Relaxed structures: P4/mmm MnAl(001) on Fm-3m HoTe(100)

5 cells of MnAl(001) on 2 of HoTe(100), with [2-10] along [001]; the film is strained by −2.4% and −2.4% in the plane and +2.7% along its normal. The learned potential PET-MAD placed the film on the substrate, for up to three pairs of terminations. DFT then relaxed up to 6 Å on each side of the interface, with the rest of the substrate held and the rest of the film rigid, and the same atoms of each slab alone.

The interface (20 Al, 8 Ho, 20 Mn and 8 Te atoms), relaxed in r2SCAN+rVV10:
56
Lattice="4.3053 4.3053 0 -4.3053 4.3053 0 0 0 38.4" pbc="T T F"
Te 0.009 4.272 6.838
Te 0.009 8.578 6.838
Ho -2.144 6.425 7.528
Ho 2.161 6.425 7.528
Ho 0.009 4.268 9.944
Ho 0.008 8.573 9.944
Te -2.144 6.424 10.487
Te 2.162 6.424 10.487
Te -0.044 4.337 13.158
Te 0.042 8.531 13.179
Ho 2.228 6.38 13.554
Ho 2.082 2.186 13.719
Ho 0.283 4.012 16.242
Ho 4.045 4.542 16.308
Te 1.913 6.679 16.447
Te -1.882 6.183 16.733
Mn -1.514 1.937 18.897
Mn 1.866 3.706 18.906
Mn 0.179 7.131 18.864
Mn 0.972 1.115 18.967
Mn -0.739 4.552 18.991
Al 0.147 2.834 20.736
Al -2.445 3.679 20.725
Al 3.591 4.544 20.722
Al 1.016 5.414 20.717
Al -1.575 6.283 20.75
Mn 0.998 1.103 22.564
Mn -1.577 1.969 22.57
Mn 1.871 3.696 22.568
Mn -0.714 4.551 22.564
Mn 0.149 7.136 22.575
Al 0.144 2.831 24.39
Al -2.439 3.692 24.39
Al 3.588 4.553 24.39
Al 1.005 5.414 24.39
Al -1.578 6.275 24.39
Mn 1.005 1.109 26.197
Mn -1.578 1.97 26.197
Mn 1.866 3.692 26.197
Mn -0.717 4.553 26.197
Mn 0.144 7.136 26.197
Al 0.144 2.831 28.003
Al -2.439 3.692 28.003
Al 3.588 4.553 28.003
Al 1.005 5.414 28.003
Al -1.578 6.275 28.003
Mn 1.005 1.109 29.811
Mn -1.578 1.97 29.811
Mn 1.866 3.692 29.811
Mn -0.717 4.553 29.811
Mn 0.144 7.136 29.811
Al 0.144 2.831 31.617
Al -2.439 3.692 31.617
Al 3.588 4.553 31.617
Al 1.005 5.414 31.617
Al -1.578 6.275 31.617

The strained slab of P4/mmm MnAl(001) alone (20 Al and 20 Mn atoms), relaxed in r2SCAN+rVV10:
40
Lattice="4.3053 4.3053 0 -4.3053 4.3053 0 0 0 25.92" pbc="T T F"
Mn 0.946 1.165 6.636
Mn -1.637 2.026 6.636
Mn 1.807 3.748 6.636
Mn -0.776 4.609 6.636
Mn 0.085 7.192 6.636
Al 0.085 2.887 8.443
Al -2.498 3.748 8.443
Al 3.53 4.609 8.443
Al 0.946 5.47 8.443
Al -1.637 6.331 8.443
Mn 0.946 1.165 10.25
Mn -1.637 2.026 10.25
Mn 1.807 3.748 10.25
Mn -0.776 4.609 10.25
Mn 0.085 7.192 10.25
Al 0.085 2.887 12.056
Al -2.498 3.748 12.056
Al 3.53 4.609 12.056
Al 0.946 5.47 12.056
Al -1.637 6.331 12.056
Mn 0.946 1.165 13.864
Mn -1.637 2.026 13.864
Mn 1.807 3.748 13.864
Mn -0.776 4.609 13.864
Mn 0.085 7.192 13.864
Al 0.085 2.887 15.67
Al -2.498 3.748 15.67
Al 3.53 4.609 15.67
Al 0.946 5.47 15.67
Al -1.637 6.331 15.67
Mn 0.946 1.165 17.477
Mn -1.637 2.026 17.477
Mn 1.807 3.748 17.477
Mn -0.776 4.609 17.477
Mn 0.085 7.192 17.477
Al 0.085 2.887 19.284
Al -2.498 3.748 19.284
Al 3.53 4.609 19.284
Al 0.946 5.47 19.284
Al -1.637 6.331 19.284

The interface (20 Al, 8 Ho, 20 Mn and 8 Te atoms), relaxed in r2SCAN+rVV10:
56
Lattice="4.3053 4.3053 0 -4.3053 4.3053 0 0 0 38.4" pbc="T T F"
Te 0.009 4.272 6.617
Te 0.009 8.578 6.617
Ho -2.144 6.425 7.307
Ho 2.161 6.425 7.307
Ho 0.009 4.268 9.723
Ho 0.008 8.573 9.723
Te -2.144 6.424 10.266
Te 2.162 6.424 10.266
Te -0.001 4.278 13.117
Te 0.018 8.568 13.113
Ho -2.148 6.433 13.265
Ho 2.165 6.414 13.265
Te 2.027 2.225 16.244
Te 2.298 6.306 16.244
Ho -0.166 4.475 17.124
Ho 0.186 8.36 17.123
Al -2.144 4.259 19.625
Al 1.248 5.97 19.682
Al -1.229 6.853 19.681
Al -0.42 0.826 19.802
Al 0.437 3.386 19.8
Mn 1.332 1.682 21.531
Mn -1.315 2.53 21.53
Mn 2.161 4.258 21.554
Mn -0.431 5.12 21.565
Mn 0.449 7.702 21.566
Al -0.418 0.819 23.364
Al 0.436 3.393 23.365
Al -2.144 4.258 23.377
Al 1.299 5.977 23.379
Al -1.281 6.844 23.379
Mn 1.3 1.675 25.177
Mn -1.283 2.536 25.177
Mn 2.161 4.258 25.177
Mn -0.422 5.119 25.177
Mn 0.439 7.702 25.177
Al -0.422 0.814 26.984
Al 0.439 3.397 26.984
Al -2.144 4.258 26.984
Al 1.3 5.98 26.984
Al -1.283 6.841 26.984
Mn 1.3 1.675 28.791
Mn -1.283 2.536 28.791
Mn 2.161 4.258 28.791
Mn -0.422 5.119 28.791
Mn 0.439 7.702 28.791
Al -0.422 0.814 30.598
Al 0.439 3.397 30.598
Al -2.144 4.258 30.598
Al 1.3 5.98 30.598
Al -1.283 6.841 30.598
Mn 1.3 1.675 32.405
Mn -1.283 2.536 32.405
Mn 2.161 4.258 32.405
Mn -0.422 5.119 32.405
Mn 0.439 7.702 32.405

The strained slab of P4/mmm MnAl(001) alone (20 Al and 20 Mn atoms), relaxed in r2SCAN+rVV10:
40
Lattice="4.3053 4.3053 0 -4.3053 4.3053 0 0 0 25.92" pbc="T T F"
Al -0.457 0.917 6.658
Al 0.404 3.5 6.658
Al -2.179 4.361 6.658
Al 1.265 6.083 6.658
Al -1.318 6.944 6.658
Mn 1.265 1.777 8.427
Mn -1.318 2.638 8.427
Mn 2.126 4.361 8.427
Mn -0.457 5.222 8.427
Mn 0.404 7.805 8.427
Al -0.457 0.916 10.251
Al 0.404 3.499 10.251
Al -2.179 4.361 10.251
Al 1.265 6.083 10.251
Al -1.319 6.944 10.251
Mn 1.265 1.778 12.056
Mn -1.319 2.639 12.056
Mn 2.126 4.361 12.056
Mn -0.457 5.222 12.056
Mn 0.404 7.805 12.056
Al -0.457 0.916 13.864
Al 0.404 3.5 13.864
Al -2.179 4.361 13.864
Al 1.265 6.083 13.864
Al -1.319 6.944 13.864
Mn 1.265 1.778 15.67
Mn -1.319 2.639 15.67
Mn 2.126 4.361 15.67
Mn -0.457 5.222 15.67
Mn 0.404 7.805 15.67
Al -0.457 0.916 17.477
Al 0.404 3.5 17.477
Al -2.179 4.361 17.477
Al 1.265 6.083 17.477
Al -1.319 6.944 17.477
Mn 1.265 1.778 19.284
Mn -1.319 2.639 19.284
Mn 2.126 4.361 19.284
Mn -0.457 5.222 19.284
Mn 0.404 7.805 19.284
